Relaxed structures: Al0.75Ga0.25P/GaP on Al0.0625Ga0.9375P(001)

Each layer is strained to the substrate's lattice, and an alloy is one quasirandom cell.

Bulk Al0.75Ga0.25P, strained in its (001) plane (12 Al, 4 Ga and 16 P atoms), relaxed in r2SCAN+rVV10:
32
Lattice="7.6891 0 0 0 7.6891 0 0 0 10.9514" pbc="T T T"
Al 3.846 0 0.685
Al 7.688 0 0.683
Ga 3.846 3.843 0.682
Al 7.688 3.844 0.682
P 1.923 0.001 2.053
P 5.766 0 2.055
P 1.923 3.844 2.053
P 5.766 3.844 2.055
Al 1.924 1.922 3.424
Al 5.766 1.922 3.424
Al 1.923 5.767 3.424
Al 5.765 5.767 3.424
P 0 1.923 4.791
P 3.845 1.923 4.792
P 3.845 5.767 4.794
P 7.688 5.766 4.792
Al 0 0.002 6.16
Ga 3.846 0.001 6.162
Al 0 3.843 6.161
Ga 3.845 3.843 6.162
P 1.923 0 7.53
P 1.922 3.845 7.528
P 5.767 3.845 7.529
P 5.766 7.688 7.53
Al 1.925 1.924 8.895
Ga 5.763 1.924 8.896
Al 1.925 5.766 8.896
Al 5.763 5.765 8.899
P 0 1.922 10.263
P 3.844 1.921 10.266
P 0 5.767 10.264
P 3.844 5.768 10.267

A superlattice of the two layers (19 Al, 29 Ga and 48 P atoms), relaxed in r2SCAN:
96
Lattice="7.6891 0 0 0 7.6891 0 0 0 32.7264" pbc="T T T"
Al 0 0 0.691
Al 3.844 0 0.693
Al 0 3.845 0.69
Ga 3.844 3.844 0.688
P 1.923 0 2.06
P 5.766 0 2.059
P 1.923 3.845 2.06
P 5.766 3.845 2.059
Al 1.924 1.923 3.427
Al 5.766 1.923 3.427
Al 1.923 5.766 3.429
Al 5.765 5.766 3.428
P 0 1.923 4.793
P 3.845 1.922 4.794
P 3.845 5.767 4.796
P 7.687 5.766 4.796
Al 0 0.002 6.162
Ga 3.846 0.002 6.164
Al 0 3.843 6.162
Ga 3.846 3.843 6.164
P 1.923 0 7.532
P 1.922 3.845 7.53
P 5.768 3.846 7.531
P 5.767 7.688 7.532
Al 1.925 1.924 8.895
Ga 5.763 1.924 8.897
Al 1.925 5.766 8.897
Al 5.763 5.765 8.9
P 0.001 1.922 10.263
P 3.843 1.92 10.267
P 0 5.767 10.263
P 3.844 5.768 10.268
Al 3.846 0 11.637
Al 7.688 0 11.633
Ga 3.846 3.843 11.635
Al 7.688 3.844 11.631
P 1.922 0.002 13.003
P 5.768 0 13.005
P 1.92 3.843 13.003
P 5.769 3.844 13.005
Al 1.923 1.923 14.372
Al 5.766 1.923 14.373
Al 1.923 5.767 14.37
Al 5.766 5.766 14.372
P 0 1.924 15.735
P 3.844 1.923 15.737
P 0 5.765 15.734
P 3.844 5.767 15.736
Ga 0 0 17.1
Ga 3.844 0 17.101
Ga 0 3.845 17.102
Ga 3.844 3.845 17.102
P 1.922 0 18.461
P 5.767 0 18.461
P 1.922 3.845 18.462
P 5.767 3.845 18.462
Ga 1.922 1.922 19.821
Ga 5.767 1.922 19.821
Ga 1.922 5.767 19.821
Ga 5.767 5.767 19.821
P 0 1.922 21.18
P 3.845 1.922 21.18
P 0 5.767 21.18
P 3.845 5.767 21.18
Ga 0 0 22.539
Ga 3.845 0 22.539
Ga 0 3.845 22.539
Ga 3.845 3.845 22.539
P 1.922 0 23.897
P 5.767 0 23.897
P 1.922 3.845 23.897
P 5.767 3.845 23.897
Ga 1.922 1.922 25.255
Ga 5.767 1.922 25.255
Ga 1.922 5.767 25.255
Ga 5.767 5.767 25.255
P 0 1.922 26.614
P 3.844 1.922 26.613
P 0 5.767 26.614
P 3.845 5.767 26.613
Ga 0 0 27.973
Ga 3.845 0 27.971
Ga 0 3.845 27.971
Ga 3.845 3.845 27.971
P 1.923 0 29.331
P 5.766 0 29.331
P 1.922 3.845 29.329
P 5.767 3.845 29.329
Ga 1.923 1.924 30.689
Ga 5.766 1.924 30.689
Ga 1.923 5.765 30.689
Ga 5.766 5.765 30.689
P 0 1.922 32.054
P 3.844 1.921 32.053
P 0 5.767 32.054
P 3.845 5.768 32.053
